Relaxed structures: F-43m ZnS(110) on Pm-3m LaAlO3(110)

1 cell of ZnS(110) on 1 of LaAlO3(110), with [1-10] along [001]; the film is strained by −0.6% and −0.6% in the plane and +0.5% along its normal. The learned potential PET-MAD placed the film on the substrate, for up to three pairs of terminations. DFT then relaxed up to 6 Å on each side of the interface, with the rest of the substrate held and the rest of the film rigid, and the same atoms of each slab alone.

The strained slab of F-43m ZnS(110) alone (10 S and 10 Zn atoms), relaxed in r2SCAN+rVV10:
20
Lattice="3.7748 0 0 0 5.3384 0 0 0 30.72" pbc="T T F"
S 3.774 1.43 6.641
Zn 1.886 2.491 7.211
Zn 0.004 0.21 8.598
S 1.89 4.196 8.707
S 0.004 1.507 10.57
Zn 1.892 2.859 10.617
Zn 0.005 0.204 12.498
S 1.892 4.197 12.497
S 0.005 1.528 14.406
Zn 1.893 2.873 14.407
Zn 0.005 0.204 16.316
S 1.892 4.197 16.316
S 0.005 1.528 18.225
Zn 1.893 2.873 18.225
Zn 0.005 0.194 20.104
S 1.892 4.179 20.154
S 0.003 1.53 22.017
Zn 1.892 2.88 22.123
Zn 3.774 5.164 23.509
S 1.888 4.101 24.079
